Relaxed structures from a DFT study of the gas-phase reaction MoOF4 + Si(OH)(OSiH3)3 → MoO(OH)F3 + SiF(OSiH3)3; second reactant: a molecular model of a lone silanol, surface modeled: silica

They can include metastable forms and fragments. Learned potentials proposed many of the starting structures.

A free molecule (3 F, 1 H, 1 Mo and 2 O atoms, singlet), relaxed in ωB97X-D3(BJ):
7
pbc="F F F"
Mo -0.253 0.202 0.201
F -1.388 -1.131 -0.404
F 0.885 1.592 -0.248
F -1.552 1.325 -0.476
O 1.159 -0.965 -0.042
H 1.57 -1.273 -0.859
O -0.422 0.25 1.827

The reactants' complex (4 F, 10 H, 1 Mo, 5 O and 4 Si atoms, singlet), relaxed in ωB97X-D3(BJ):
24
pbc="F F F"
Mo -2.206 1.971 -0.617
F -2.038 2.322 1.186
F -1.757 1.44 -2.33
F -2.293 0.167 -0.179
F -1.371 3.584 -0.954
O -3.782 2.347 -0.839
O 0.068 1.422 -0.311
H 0.673 2.172 -0.314
Si 0.716 -0.05 0.142
O 2.305 0.227 0.244
Si 3.564 -0.418 1.097
H 3.427 -1.895 1.149
H 3.57 0.134 2.473
H 4.814 -0.045 0.395
O 0.348 -1.135 -0.975
Si -0.082 -1.402 -2.544
H 0.539 -2.685 -2.955
H 0.43 -0.303 -3.397
H -1.555 -1.5 -2.645
O 0.145 -0.489 1.576
Si -1.117 -1.288 2.283
H -0.573 -1.968 3.483
H -2.158 -0.316 2.687
H -1.67 -2.293 1.345
